Relaxed structures from a DFT study of randomly placed Si atoms on Rh sites in Rh (Fm-3m); 2.9 per 100 lattice sites

They can include metastable forms, forms that only their symmetry keeps from distorting, and reference structures, such as a clean host or a free molecule. Many lattices were held, and may come from another functional. Learned potentials proposed many of the starting structures, and made any amorphous part.

A periodic cell (202 Rh and 6 Si atoms), relaxed in PBEsol with the lattice free:
208
Lattice="3.7668 -9.4359 9.433 3.7642 -7.5554 -11.3253 13.1778 5.6627 0.0036" pbc="T T T"
Rh 16.97 -3.793 -9.454
Rh 5.687 -7.563 -9.446
Rh 7.521 -5.663 -9.424
Rh 11.287 -5.667 -9.433
Rh 9.417 -3.774 -9.432
Rh 13.183 -3.797 -9.442
Rh 15.071 -1.906 -9.437
Rh 5.649 -9.444 -7.558
Rh 9.402 -9.443 -7.563
Rh 7.534 -7.563 -7.555
Rh 11.295 -7.553 -7.554
Rh 5.661 -5.67 -7.558
Rh 13.189 -5.667 -7.569
Rh 16.944 -5.676 -7.575
Rh 15.079 -3.814 -7.59
Rh 3.766 -7.559 -7.546
Rh 9.412 -5.664 -7.547
Rh 7.53 -3.765 -7.533
Rh 11.298 -3.774 -7.547
Rh 13.183 -1.899 -7.544
Rh 15.057 -0.012 -7.547
Rh 5.649 -11.336 -5.663
Rh 9.414 -11.325 -5.667
Rh 7.532 -9.437 -5.665
Rh 11.303 -9.438 -5.663
Rh 5.642 -7.558 -5.665
Rh 9.414 -7.551 -5.664
Rh 13.173 -7.551 -5.673
Rh 16.945 -7.555 -5.672
Rh 3.761 -5.676 -5.666
Rh 11.292 -5.662 -5.656
Rh 15.063 -5.667 -5.666
Rh 5.642 -3.778 -5.658
Rh 9.413 -3.777 -5.657
Rh 13.189 -3.775 -5.675
Rh 16.934 -3.784 -5.662
Rh 7.534 -1.896 -5.674
Rh 11.294 -1.89 -5.654
Rh 7.524 -5.657 -5.65
Rh 15.068 -1.868 -5.642
Rh 13.189 -0.006 -5.644
Rh 15.06 1.864 -5.645
Rh 9.41 -13.213 -3.779
Rh 7.52 -11.324 -3.788
Rh 11.293 -11.327 -3.777
Rh 15.061 -11.325 -3.783
Rh 5.649 -9.448 -3.781
Rh 9.422 -9.445 -3.781
Rh 13.171 -9.443 -3.78
Rh 16.945 -9.448 -3.777
Rh 7.532 -7.555 -3.781
Rh 11.298 -7.551 -3.772
Rh 15.06 -7.558 -3.784
Rh 18.829 -7.567 -3.773
Rh 3.755 -7.542 -3.774
Rh 5.644 -5.661 -3.774
Rh 9.422 -5.657 -3.774
Rh 13.181 -5.661 -3.781
Rh 16.945 -5.673 -3.779
Rh 3.746 -3.808 -3.779
Rh 7.518 -3.773 -3.768
Rh 11.293 -3.776 -3.771
Rh 15.066 -3.778 -3.781
Rh 5.642 -1.888 -3.763
Rh 9.402 -1.887 -3.765
Rh 13.197 -1.878 -3.777
Rh 7.525 0.01 -3.771
Rh 11.292 -0.005 -3.764
Si 15.061 -0.005 -3.78
Rh 13.201 1.864 -3.76
Si 3.773 -1.95 -2.048
Rh 9.409 -15.1 -1.891
Rh 7.521 -13.205 -1.89
Rh 11.299 -13.213 -1.891
Rh 15.068 -13.209 -1.906
Rh 5.648 -11.335 -1.89
Rh 9.409 -11.33 -1.891
Rh 13.176 -11.33 -1.892
Rh 16.949 -11.34 -1.889
Rh 18.837 -9.458 -1.886
Rh 7.533 -9.443 -1.891
Rh 11.294 -9.434 -1.883
Rh 15.059 -9.443 -1.893
Rh 5.652 -7.559 -1.892
Rh 13.18 -7.552 -1.886
Rh 16.948 -7.564 -1.888
Rh 9.408 -7.548 -1.889
Rh 3.737 -5.689 -1.922
Rh 7.529 -5.667 -1.888
Rh 11.297 -5.664 -1.887
Rh 15.063 -5.666 -1.891
Rh 1.899 -3.768 -1.866
Rh 9.403 -3.767 -1.883
Rh 13.176 -3.774 -1.89
Rh 16.948 -3.781 -1.887
Rh 5.616 -3.75 -1.869
Rh 7.502 -1.886 -1.866
Rh 11.299 -1.892 -1.888
Rh 15.052 -1.888 -1.897
Rh 5.656 0.023 -1.896
Rh 9.381 0.009 -1.88
Rh 13.189 -0.009 -1.896
Rh 11.306 1.882 -1.885
Rh 13.202 3.767 -1.858
Rh 7.538 -15.109 -0.001
Rh 9.407 -13.21 -0.001
Rh 7.528 -11.327 0.001
Rh 11.295 -11.33 -0.002
Rh 15.057 -11.317 0.005
Rh 5.648 -9.445 0
Rh 9.415 -9.444 -0.001
Rh 13.182 -9.442 0.003
Rh 16.947 -9.448 0.001
Rh 3.77 -7.556 -0.005
Rh 7.537 -7.561 -0.003
Rh 15.061 -7.554 -0.005
Rh 18.829 -7.563 0.009
Rh 11.29 -7.543 0
Rh 5.669 -5.675 0.002
Rh 13.182 -5.663 0.002
Rh 16.947 -5.672 -0.003
Rh 9.404 -5.649 -0.001
Rh 3.763 -3.921 -0.011
Rh 7.508 -3.756 0
Rh 11.289 -3.774 -0.001
Rh 15.062 -3.786 0.003
Rh 9.4 -1.872 0.003
Rh 13.171 -1.896 0.002
Rh 2.275 -1.779 -0.014
Rh 5.239 -1.763 -0.013
Rh 0.037 -0.03 0.001
Rh 7.492 -0.009 -0.008
Rh 11.293 0.03 0.028
Rh 15.037 -0.02 0.005
Si 3.768 0.242 -0.001
Rh 5.672 1.902 -0.005
Rh 9.386 1.882 -0.008
Rh 13.18 1.896 0.017
Rh 11.306 3.741 0.025
Rh 7.532 -13.219 1.889
Rh 5.646 -11.326 1.885
Rh 9.409 -11.328 1.89
Rh 13.175 -11.323 1.89
Rh 7.533 -9.44 1.89
Rh 11.292 -9.431 1.888
Rh 15.056 -9.444 1.881
Rh 5.659 -7.56 1.894
Rh 16.939 -7.558 1.895
Rh 9.409 -7.544 1.888
Rh 13.181 -7.55 1.892
Rh 3.766 -5.687 1.893
Rh 7.528 -5.664 1.879
Rh 11.298 -5.661 1.89
Rh 15.068 -5.665 1.888
Rh 9.408 -3.764 1.884
Rh 13.18 -3.778 1.893
Rh 16.941 -3.775 1.89
Rh 1.914 -3.748 1.856
Rh 5.615 -3.739 1.859
Rh 7.495 -1.888 1.871
Rh 11.295 -1.887 1.891
Rh 15.058 -1.901 1.889
Rh 5.624 0.006 1.885
Rh 9.425 0.017 1.881
Rh 13.163 0.012 1.888
Si 11.283 1.896 1.888
Si 3.76 -1.953 2.033
Rh 7.53 -11.328 3.775
Rh 5.646 -9.446 3.777
Rh 9.414 -9.437 3.777
Rh 13.179 -9.435 3.781
Rh 15.066 -7.556 3.774
Rh 3.771 -7.548 3.772
Rh 7.531 -7.545 3.768
Rh 11.297 -7.546 3.772
Rh 5.648 -5.655 3.771
Rh 9.412 -5.655 3.769
Rh 13.186 -5.665 3.785
Rh 16.941 -5.674 3.772
Rh 3.761 -3.783 3.777
Rh 7.523 -3.771 3.761
Rh 11.296 -3.77 3.772
Rh 15.068 -3.78 3.786
Rh 9.402 -1.881 3.767
Rh 13.178 -1.888 3.777
Rh 11.295 0.018 3.76
Rh 15.06 -0.002 3.775
Rh 7.532 -5.649 5.646
Rh 5.659 -11.338 5.675
Rh 7.538 -9.45 5.671
Rh 5.658 -7.551 5.658
Rh 13.166 -7.552 5.684
Rh 9.427 -7.543 5.669
Rh 3.77 -5.673 5.669
Rh 11.297 -5.68 5.677
Rh 15.071 -5.661 5.68
Rh 9.413 -3.776 5.657
Rh 13.185 -3.785 5.664
Rh 16.951 -3.783 5.661
Rh 11.291 -1.895 5.656
Rh 15.061 -1.889 5.662
Rh 5.669 -9.436 7.54
Rh 3.77 -7.551 7.545
Rh 9.429 -5.674 7.544
Rh 7.536 -7.555 7.55
Si 11.292 -7.564 7.561
Rh 13.163 -5.677 7.551
Rh 15.081 -3.771 7.551

A periodic cell (202 Rh and 6 Si atoms), relaxed in PBEsol with the lattice free:
208
Lattice="3.766 -7.5439 -11.3183 -11.3066 3.7724 -7.5486 7.539 11.3214 -3.7741" pbc="T T T"
Rh -1.88 3.779 -20.759
Rh -0.003 5.668 -20.753
Rh -5.658 -1.881 -18.874
Rh -3.761 0.003 -18.871
Rh -1.874 1.893 -18.873
Rh -3.767 3.776 -18.866
Rh 0 3.777 -18.876
Rh -1.882 5.663 -18.871
Rh 1.879 5.671 -18.855
Rh -0.003 7.557 -18.866
Rh -5.654 -3.771 -16.983
Rh -7.543 -1.884 -16.983
Rh -3.77 -1.887 -16.98
Rh -5.651 0.004 -16.983
Rh -1.882 -0.006 -16.974
Rh 1.876 0.002 -16.969
Rh -3.754 1.889 -16.986
Rh -0.008 1.892 -16.983
Rh 3.772 1.89 -16.976
Rh -1.878 3.785 -16.978
Rh 1.883 3.777 -16.976
Rh 5.645 3.778 -16.981
Rh -3.773 5.658 -16.981
Rh 0.002 5.666 -16.985
Rh 3.769 5.671 -16.978
Rh -1.889 7.551 -16.983
Rh 1.886 7.556 -16.984
Rh 0.002 9.438 -16.981
Rh -3.769 -3.771 -15.096
Rh -0.01 -3.77 -15.087
Rh -5.653 -1.883 -15.096
Rh -1.89 -1.88 -15.082
Rh 1.88 -1.892 -15.095
Rh -7.541 0.002 -15.102
Rh -3.766 0.003 -15.101
Rh 0.003 0 -15.099
Rh 3.767 -0.002 -15.09
Rh -5.647 1.884 -15.095
Rh -1.883 1.891 -15.087
Rh 1.881 1.893 -15.092
Rh 5.654 1.888 -15.09
Rh -3.768 3.783 -15.104
Rh -0.002 3.775 -15.09
Rh 3.77 3.778 -15.091
Rh 7.54 3.772 -15.094
Rh -1.872 5.665 -15.097
Rh 1.884 5.667 -15.09
Rh 5.654 5.665 -15.094
Rh -3.771 7.548 -15.096
Rh 0.022 7.545 -15.081
Rh 3.739 7.553 -15.068
Rh -1.878 9.434 -15.098
Rh 1.898 9.444 -15.097
Rh -0.009 -5.657 -13.202
Rh -1.889 -3.769 -13.212
Rh 1.883 -3.771 -13.209
Rh -3.777 -1.867 -13.183
Rh -0.002 -1.889 -13.204
Rh 3.77 -1.883 -13.204
Rh -9.416 0.005 -13.203
Rh -5.641 0.012 -13.204
Rh -1.901 -0.009 -13.192
Rh 1.877 0 -13.206
Rh 5.654 0.003 -13.204
Rh -7.528 1.885 -13.207
Rh -3.762 1.878 -13.197
Rh -0.007 1.888 -13.198
Rh 3.768 1.892 -13.205
Rh 7.537 1.888 -13.2
Rh -5.649 3.77 -13.206
Rh -1.886 3.769 -13.215
Rh 1.882 3.775 -13.205
Rh 5.66 3.771 -13.203
Rh 9.419 3.781 -13.206
Rh -3.764 5.662 -13.205
Rh 0.024 5.689 -13.202
Rh 3.751 5.678 -13.21
Rh 7.532 5.663 -13.204
Rh -5.643 7.545 -13.2
Si 1.855 7.545 -13.182
Rh -1.883 7.552 -13.212
Rh 5.643 7.55 -13.206
Rh -3.752 9.433 -13.201
Rh 0.003 9.418 -13.209
Rh -1.879 11.325 -13.215
Si -1.864 9.534 -11.402
Rh 1.874 -5.652 -11.321
Rh -0.005 -3.77 -11.313
Rh 3.774 -3.775 -11.324
Rh -1.912 -1.871 -11.313
Rh 1.882 -1.889 -11.319
Rh 5.659 -1.884 -11.319
Rh -7.538 -0.001 -11.317
Si -3.764 0.006 -11.324
Rh -0.003 -0.001 -11.316
Rh 3.768 -0.006 -11.325
Rh -9.419 1.906 -11.334
Rh -5.626 1.856 -11.311
Rh -1.901 1.869 -11.322
Rh 1.882 1.887 -11.313
Rh 5.644 1.892 -11.313
Rh -7.532 3.783 -11.321
Rh -3.774 3.769 -11.319
Rh 0.01 3.783 -11.314
Rh 3.759 3.787 -11.32
Rh 7.541 3.774 -11.309
Rh -1.884 5.643 -11.32
Rh -5.643 5.664 -11.327
Rh 1.871 5.675 -11.331
Rh 5.648 5.661 -11.32
Rh 9.416 5.669 -11.318
Rh 3.74 7.547 -11.329
Rh -3.667 7.582 -11.286
Rh -0.08 7.568 -11.288
Rh 7.525 7.559 -11.321
Rh -5.628 9.43 -11.314
Rh 1.857 9.404 -11.341
Rh -3.747 11.322 -11.329
Rh -0.001 11.32 -11.322
Rh -1.883 13.216 -11.323
Rh -3.679 9.41 -9.467
Rh -0.103 9.399 -9.464
Rh 1.889 -3.771 -9.427
Rh -3.786 -1.881 -9.441
Rh -0.007 -1.891 -9.436
Rh 3.767 -1.883 -9.431
Rh -5.653 -0.004 -9.434
Rh -1.907 -0.001 -9.442
Rh 1.881 -0.003 -9.43
Rh 5.65 0 -9.432
Rh -7.514 1.889 -9.424
Rh -3.781 1.874 -9.429
Rh -0.012 1.884 -9.432
Rh 3.769 1.885 -9.439
Rh -5.65 3.75 -9.418
Rh -9.418 3.774 -9.44
Rh -1.888 3.768 -9.432
Rh 1.89 3.76 -9.417
Rh 5.647 3.777 -9.435
Rh -7.522 5.661 -9.433
Rh -3.75 5.662 -9.434
Rh -0.02 5.67 -9.431
Rh 3.762 5.664 -9.432
Rh 7.534 5.666 -9.431
Si -1.878 7.464 -9.369
Rh -5.627 7.552 -9.446
Rh 1.867 7.559 -9.433
Rh 5.65 7.554 -9.43
Rh -7.525 9.434 -9.438
Rh 3.746 9.433 -9.44
Rh -1.878 11.331 -9.444
Rh 1.871 11.328 -9.447
Rh 0.023 13.217 -9.45
Rh -7.522 3.759 -7.552
Rh -5.649 5.664 -7.558
Rh -0.028 7.54 -7.556
Rh 3.763 7.545 -7.551
Rh -3.747 7.551 -7.564
Rh 7.531 7.553 -7.551
Rh -0.003 11.321 -7.555
Rh 3.768 11.318 -7.552
Rh 1.887 13.199 -7.555
Rh -1.89 -1.886 -7.546
Rh 1.884 -1.88 -7.547
Rh -3.8 0.006 -7.55
Rh -0.005 0.017 -7.525
Rh 3.771 0 -7.542
Si -5.664 1.877 -7.547
Rh -1.878 1.882 -7.531
Rh 1.872 1.889 -7.534
Rh 5.651 1.891 -7.546
Rh -3.781 3.759 -7.546
Rh -0.009 3.751 -7.528
Rh 3.771 3.777 -7.538
Rh -1.883 5.656 -7.542
Rh 1.876 5.657 -7.548
Rh 5.65 5.661 -7.549
Rh -1.885 9.446 -7.531
Rh 1.868 9.427 -7.548
Rh 5.65 9.437 -7.548
Rh 0.004 -1.885 -5.656
Rh -1.883 0.007 -5.662
Rh 1.863 0.018 -5.663
Rh -3.791 1.88 -5.676
Si 0.003 1.885 -5.657
Rh 3.773 1.89 -5.661
Rh -5.648 3.765 -5.68
Rh 1.87 3.762 -5.661
Rh -3.776 5.657 -5.667
Rh 0 5.655 -5.658
Rh 3.779 5.664 -5.656
Rh 1.888 7.545 -5.661
Rh 5.653 7.543 -5.66
Rh 3.765 9.438 -5.67
Rh 7.543 9.428 -5.662
Rh 5.655 11.324 -5.671
Rh -1.88 3.746 -5.648
Rh -0.003 0.022 -3.79
Rh -1.871 1.888 -3.789
Rh 1.885 1.885 -3.786
Rh 0.008 3.757 -3.787
Rh 3.779 3.778 -3.773
Rh 1.89 5.658 -3.776
Rh 3.772 7.547 -3.778
Rh 5.646 9.441 -3.78
Rh -0.004 1.89 -1.895
Rh 1.893 3.775 -1.889
Rh -0.003 0.002 -0.008

A periodic cell (202 Rh and 6 Si atoms), relaxed in PBEsol with the lattice free:
208
Lattice="-0.0005 7.5354 11.3156 0.0009 -11.3049 7.5449 15.0967 -0.0012 0.0001" pbc="T T T"
Rh 11.318 -0.002 0.001
Si 3.854 -1.882 1.804
Rh 7.558 -1.891 1.891
Rh 11.334 -1.886 1.901
Rh 15.068 -1.878 1.892
Rh 1.888 -0.057 1.89
Rh 5.655 -0.024 1.886
Rh 9.436 -0.001 1.884
Rh 13.21 -0.016 1.902
Rh 3.719 -0.121 3.718
Rh 9.438 -5.657 3.781
Rh 1.891 -5.633 3.768
Rh 5.667 -5.644 3.775
Rh 7.545 -3.781 3.776
Rh 11.342 -3.767 3.77
Rh 3.78 -3.74 3.783
Rh 15.092 -3.748 3.77
Rh 5.665 -1.894 3.775
Rh 9.434 -1.885 3.774
Si 13.193 -1.885 3.771
Rh 7.545 0.007 3.772
Rh 11.341 -0.007 3.772
Rh 15.093 -0.027 3.773
Rh 1.896 1.863 3.763
Rh 5.657 1.863 3.77
Rh 9.432 1.887 3.769
Rh 13.201 1.885 3.773
Si 1.82 -1.88 3.861
Rh 13.213 -3.741 5.644
Rh 11.333 -1.885 5.643
Rh 13.212 -0.023 5.639
Rh 1.89 -7.55 5.658
Rh 5.659 -7.539 5.66
Rh 9.431 -7.539 5.664
Rh 13.217 -7.535 5.664
Rh 3.776 -5.65 5.672
Rh 7.545 -5.651 5.669
Rh 0.003 -5.64 5.659
Rh 11.328 -5.649 5.665
Rh 1.883 -3.751 5.651
Rh 5.666 -3.768 5.669
Rh 9.444 -3.773 5.659
Rh 3.775 -1.893 5.67
Rh 7.558 -1.887 5.665
Rh 15.085 -1.886 5.655
Rh 1.883 -0.021 5.651
Rh 5.652 -0.007 5.654
Rh 9.44 0.002 5.659
Rh 0.002 1.877 5.656
Rh 3.773 1.873 5.655
Rh 7.544 1.878 5.663
Rh 11.323 1.88 5.664
Rh 5.655 3.765 5.657
Rh 9.436 3.767 5.657
Rh 13.214 3.762 5.659
Rh 1.884 -9.436 7.538
Rh 9.439 -9.424 7.541
Rh 13.209 -9.42 7.539
Rh 0.003 -7.536 7.54
Rh 3.771 -7.54 7.537
Rh 7.551 -7.54 7.539
Rh 11.321 -7.537 7.541
Rh 5.663 -5.658 7.544
Rh 9.438 -5.654 7.548
Rh 13.211 -5.65 7.544
Rh 0.002 -3.765 7.549
Rh 11.317 -3.77 7.546
Rh 9.429 -1.886 7.549
Rh 11.323 -0.005 7.544
Rh 15.091 -0.002 7.545
Rh 1.88 1.882 7.547
Rh 5.66 1.884 7.538
Rh 9.437 1.887 7.542
Rh 13.214 1.885 7.545
Rh 0.001 3.77 7.537
Rh 3.774 3.765 7.536
Rh 7.545 3.771 7.54
Rh 11.327 3.773 7.546
Rh 5.66 -9.43 7.55
Rh 1.884 -5.651 7.556
Rh 3.775 -3.776 7.555
Rh 7.555 -3.774 7.553
Rh 1.894 -1.878 7.557
Rh 5.666 -1.887 7.553
Rh 13.202 -1.891 7.557
Rh 3.775 0.008 7.552
Rh 7.552 0 7.55
Rh 3.768 -9.44 9.427
Rh 7.548 -9.42 9.419
Rh 11.326 -9.424 9.417
Rh 15.095 -9.43 9.422
Rh 1.889 -7.53 9.44
Rh 5.654 -7.55 9.428
Rh 9.431 -7.542 9.429
Rh 13.221 -7.542 9.423
Rh 7.542 -5.659 9.433
Rh 11.326 -5.661 9.433
Rh 1.886 -3.791 9.449
Rh 5.657 -3.774 9.433
Rh 9.438 -3.772 9.438
Rh 13.214 -3.776 9.427
Rh 3.771 -1.887 9.431
Rh 7.543 -1.887 9.426
Rh 11.329 -1.887 9.431
Rh 15.095 -1.887 9.435
Rh 1.89 0.012 9.431
Rh 5.661 0.005 9.431
Rh 9.43 0 9.426
Rh 13.21 0.005 9.432
Rh -0.001 1.887 9.441
Rh 3.78 1.884 9.428
Rh 7.545 1.888 9.432
Rh 11.321 1.881 9.431
Rh 1.882 3.752 9.431
Rh 5.661 3.766 9.431
Rh 9.439 3.763 9.429
Rh 13.211 3.76 9.426
Rh 3.764 5.65 9.421
Rh 7.557 5.65 9.421
Rh 11.329 5.651 9.436
Rh 15.092 5.653 9.421
Rh 0.019 -5.658 9.451
Rh 3.76 -5.663 9.453
Rh 7.541 -7.553 11.317
Rh 0.015 -7.536 11.312
Rh 3.757 -7.55 11.314
Rh 11.331 -7.547 11.316
Rh 5.658 -5.662 11.317
Rh 9.433 -5.664 11.313
Rh 13.215 -5.654 11.317
Si 1.89 -5.643 11.336
Rh 0.014 -3.784 11.32
Rh 3.762 -3.781 11.318
Rh 7.543 -3.766 11.315
Rh 11.328 -3.769 11.319
Rh 1.882 -1.879 11.312
Rh 5.668 -1.878 11.31
Rh 9.44 -1.888 11.315
Rh 13.205 -1.864 11.337
Rh 3.769 0.005 11.32
Rh 7.547 -0.003 11.313
Rh 11.341 -0.005 11.331
Rh 15.083 -0.003 11.334
Rh 1.881 1.9 11.328
Rh 5.655 1.887 11.323
Rh 9.441 1.88 11.315
Rh 13.212 1.868 11.332
Rh 0.011 3.768 11.334
Rh 3.775 3.78 11.323
Rh 7.545 3.766 11.314
Rh 11.321 3.764 11.318
Rh 1.89 5.659 11.294
Rh 5.66 5.651 11.31
Rh 9.427 5.651 11.305
Rh 13.207 5.653 11.301
Rh 3.774 7.516 11.319
Rh 1.886 -7.529 13.181
Rh 0.016 -5.655 13.185
Rh 3.752 -5.653 13.179
Rh 7.549 -5.651 13.194
Rh 11.326 -5.652 13.203
Rh 1.888 -3.77 13.199
Rh 5.651 -3.77 13.201
Rh 9.432 -3.774 13.2
Rh 13.221 -3.773 13.205
Rh 0.005 -1.872 13.21
Rh 3.756 -1.881 13.217
Rh 7.545 -1.882 13.207
Rh 11.336 -1.867 13.203
Rh 1.884 -0.009 13.224
Rh 5.653 0.008 13.202
Rh 9.432 -0.001 13.204
Si 13.242 0.03 13.202
Rh 3.762 1.899 13.21
Rh 7.556 1.877 13.197
Rh 11.336 1.866 13.198
Rh 15.088 1.876 13.206
Rh 5.646 3.786 13.201
Rh 9.433 3.767 13.201
Rh 13.212 3.781 13.214
Rh 1.957 3.935 13.274
Rh 1.886 -5.659 15.089
Rh 5.669 -5.658 15.096
Rh 9.435 -5.652 15.09
Rh 13.21 -5.657 15.1
Rh 3.76 -3.754 15.082
Rh 7.543 -3.771 15.085
Rh 11.327 -3.764 15.087
Rh 0.016 -3.744 15.08
Si 1.889 -1.892 15.067
Rh 5.657 -1.88 15.082
Rh 9.439 -1.882 15.088
Rh 13.217 -1.858 15.058
Rh 0.007 0.002 15.09
Rh 3.753 0.003 15.095
Rh 7.546 0.009 15.092
Rh 11.343 0.007 15.077
Rh 13.205 1.867 15.074
Rh 1.886 -3.741 16.949
Rh 3.759 -1.881 16.945
Rh 5.657 -3.77 16.972
Rh 9.44 -3.764 16.967
Rh 13.212 -3.764 16.973
Rh 0.014 -1.881 16.95
Rh 7.54 -1.891 16.972
Rh 11.328 -1.883 16.967
Rh 7.548 -3.772 18.856
Rh 15.094 -3.772 18.853
